Relaxed structures from a DFT study of the aqueous cleavage of the Si-H bond of SiH2(GeH3)-H (a cluster model of SiGe) by HF; 3 further explicit waters

They can include metastable forms and fragments. Learned potentials proposed many of the starting structures.

The reactants' complex (1 F, 1 Ge, 13 H, 3 O and 1 Si atoms, singlet), relaxed in B3LYP-D4 in a continuum of water:
19
pbc="F F F"
Ge 2.084 1.527 0.611
Si 2.171 -0.626 -0.42
H 2.662 -0.506 -1.818
F -1.805 -0.904 -2.076
O -1.472 1.233 -0.998
O -1.836 -2.201 0.41
O -1.479 0.304 1.511
H 1.464 1.435 2.021
H 1.236 2.508 -0.225
H 3.502 2.12 0.748
H 3.1 -1.512 0.33
H 0.829 -1.257 -0.44
H -1.642 0.016 -1.658
H -1.424 0.991 -0.028
H -0.614 1.634 -1.211
H -2.709 -2.584 0.586
H -1.877 -1.892 -0.518
H -0.609 0.355 1.937
H -1.582 -0.641 1.237

The products' complex (1 F, 1 Ge, 13 H, 3 O and 1 Si atoms, singlet), relaxed in B3LYP-D4 in a continuum of water:
19
pbc="F F F"
Ge -0.508 -0.189 1.85
Si -1.904 0.446 0.02
H -0.402 -2.886 0.068
F -3.06 -0.766 0.008
O 2.098 1.347 -0.917
O 1.431 -1.163 -1.813
O -0.32 2.289 -0.133
H 0.913 -0.548 1.372
H -0.382 0.969 2.864
H -1.078 -1.415 2.598
H -2.763 1.63 0.228
H -1.345 0.303 -1.338
H -0.695 -3.068 -0.612
H 2.698 1.253 -0.162
H 1.905 0.421 -1.206
H 2.181 -1.764 -1.942
H 0.847 -1.631 -1.194
H -0.208 2.792 0.688
H 0.592 1.979 -0.379

An intermediate (1 F, 1 Ge, 13 H, 3 O and 1 Si atoms, singlet), relaxed in B3LYP-D4 in a continuum of water:
19
pbc="F F F"
Ge 2.028 -0.552 -2.241
Si -0.373 -0.617 -1.478
H -0.347 0.845 -1.177
F -2.138 -0.631 -0.885
O 0.981 1.737 1.161
O -2.47 -0.381 1.665
O -0.205 -0.033 2.575
H 3.067 -0.085 -1.161
H 2.369 0.404 -3.439
H 2.664 -1.903 -2.726
H -0.053 -1.594 -0.403
H -0.863 -1.086 -2.8
H 0.291 -0.867 2.485
H 0.785 2.636 1.473
H 0.614 1.696 0.26
H -2.398 -0.458 0.67
H -3.026 0.395 1.839
H 0.279 0.679 2.008
H -1.203 -0.185 2.173
